Relaxed surfaces of MgTi5N6 (C2/m)

Miller indices refer to the conventional cell with roughly a = 5.2 Å, b = 9.0 Å, c = 5.2 Å, beta = 109.5°. A slab's termination, or an adsorbate's site, needn't be the most stable one. Unless it was free, the lattice is the bulk crystal's, which may come from another functional.

A (021) slab (3 Mg, 18 N and 15 Ti atoms), relaxed in RPBE with the first 23 atoms held:
36
Lattice="5.2432 0 0 0.8608 6.7122 0 0 0 24.4599" pbc="T T F"
Mg 5.923 6.646 6.014
N 5.076 4.74 6.431
Ti 4.281 2.969 6.823
N 3.449 0.924 6.908
Ti 3.551 5.737 7.356
N 2.632 3.727 7.468
Ti 1.852 1.759 7.838
N 1.742 6.597 7.998
Ti 0.922 4.647 8.263
N 5.251 2.733 8.549
Ti 4.428 0.797 8.875
N 4.358 5.602 9.173
Mg 3.482 3.645 9.444
N 2.607 1.688 9.715
Ti 2.602 6.47 10.023
N 1.725 4.552 10.275
Ti 0.861 2.63 10.55
N 5.228 0.68 10.814
Ti 5.224 5.468 11.115
N 4.358 3.544 11.417
Ti 3.482 1.593 11.681
N 3.479 6.384 11.956
Ti 2.602 4.466 12.208
N 1.724 2.539 12.51
Mg 0.85 0.556 12.748
N 0.812 5.327 13.11
Ti 5.103 3.455 13.421
N 4.341 1.497 13.696
Ti 4.313 6.268 14.138
N 3.393 4.348 14.204
Ti 2.517 2.475 14.287
N 1.749 0.514 14.752
Ti 1.589 5.137 14.939
N 0.928 3.266 15.284
Ti 0.184 1.309 15.369
N 5.408 6.314 15.741

A (021) slab with CO added as an adsorbate (1 C, 3 Mg, 18 N, 1 O and 15 Ti atoms), relaxed in RPBE with the first 23 atoms held:
38
Lattice="5.2432 0 0 0.8608 6.7122 0 0 0 24.4599" pbc="T T F"
N 5.413 6.319 6.211
Ti 0.192 1.317 6.575
N 0.933 3.274 6.667
Ti 1.596 5.14 7.016
N 1.758 0.522 7.19
Ti 2.526 2.481 7.663
N 3.399 4.353 7.752
Ti 4.323 6.272 7.812
N 4.347 1.503 8.253
Ti 5.107 3.461 8.533
N 0.817 5.333 8.844
Mg 0.861 0.578 9.173
N 1.736 2.535 9.444
Ti 2.602 4.466 9.752
N 3.479 6.384 10.004
Ti 3.482 1.593 10.279
N 4.358 3.544 10.543
Ti 5.224 5.468 10.844
N 5.228 0.68 11.146
Ti 0.861 2.63 11.41
N 1.725 4.552 11.685
Ti 2.602 6.47 11.937
N 2.607 1.688 12.245
Mg 3.478 3.608 12.518
N 4.369 5.61 12.778
Ti 4.349 0.854 13.075
N 5.262 2.721 13.41
Ti 0.954 4.604 13.725
N 1.728 6.565 13.924
Ti 1.654 1.785 14.514
N 2.615 3.795 14.505
Ti 3.556 5.691 14.563
N 3.434 0.871 14.952
Ti 4.349 2.953 15.306
N 5.068 4.795 15.468
Mg 5.907 6.64 15.864
C 0.774 1.941 16.277
O 5.124 2.315 17.128

A (021) slab with CO added as an adsorbate (1 C, 3 Mg, 18 N, 1 O and 15 Ti atoms), relaxed in RPBE with the first 23 atoms held:
38
Lattice="5.2432 0 0 0.8608 6.7122 0 0 0 24.4599" pbc="T T F"
N 5.413 6.319 6.211
Ti 0.192 1.317 6.575
N 0.933 3.274 6.667
Ti 1.596 5.14 7.016
N 1.758 0.522 7.19
Ti 2.526 2.481 7.663
N 3.399 4.353 7.752
Ti 4.323 6.272 7.812
N 4.347 1.503 8.253
Ti 5.107 3.461 8.533
N 0.817 5.333 8.844
Mg 0.861 0.578 9.173
N 1.736 2.535 9.444
Ti 2.602 4.466 9.752
N 3.479 6.384 10.004
Ti 3.482 1.593 10.279
N 4.358 3.544 10.543
Ti 5.224 5.468 10.844
N 5.228 0.68 11.146
Ti 0.861 2.63 11.41
N 1.725 4.552 11.685
Ti 2.602 6.47 11.937
N 2.607 1.688 12.245
Mg 3.506 3.627 12.483
N 4.386 5.603 12.78
Ti 4.446 0.816 13.074
N 5.274 2.723 13.368
Ti 0.966 4.6 13.715
N 1.755 6.601 13.977
Ti 1.846 1.806 14.176
N 2.633 3.75 14.478
Ti 3.567 5.661 14.561
N 3.428 0.892 15.019
Ti 4.371 2.907 15.198
N 5.111 4.763 15.455
Mg 5.89 6.578 15.886
C 0.325 1.976 16.569
O 0.673 1.109 17.374

A (021) slab with CO added as an adsorbate (1 C, 3 Mg, 18 N, 1 O and 15 Ti atoms), relaxed in RPBE with the first 23 atoms held:
38
Lattice="5.2432 0 0 0.8608 6.7122 0 0 0 24.4599" pbc="T T F"
N 5.413 6.319 6.211
Ti 0.192 1.317 6.575
N 0.933 3.274 6.667
Ti 1.596 5.14 7.016
N 1.758 0.522 7.19
Ti 2.526 2.481 7.663
N 3.399 4.353 7.752
Ti 4.323 6.272 7.812
N 4.347 1.503 8.253
Ti 5.107 3.461 8.533
N 0.817 5.333 8.844
Mg 0.861 0.578 9.173
N 1.736 2.535 9.444
Ti 2.602 4.466 9.752
N 3.479 6.384 10.004
Ti 3.482 1.593 10.279
N 4.358 3.544 10.543
Ti 5.224 5.468 10.844
N 5.228 0.68 11.146
Ti 0.861 2.63 11.41
N 1.725 4.552 11.685
Ti 2.602 6.47 11.937
N 2.607 1.688 12.245
Mg 3.51 3.637 12.486
N 4.386 5.604 12.788
Ti 4.445 0.815 13.064
N 5.275 2.722 13.401
Ti 0.956 4.596 13.739
N 1.752 6.606 13.945
Ti 1.857 1.785 14.129
N 2.646 3.75 14.493
Ti 3.569 5.684 14.581
N 3.421 0.915 15.036
Ti 4.317 2.906 15.211
N 5.118 4.797 15.474
Mg 5.931 6.69 15.851
C 5.243 2.34 17.035
O 0.419 2.265 18.134
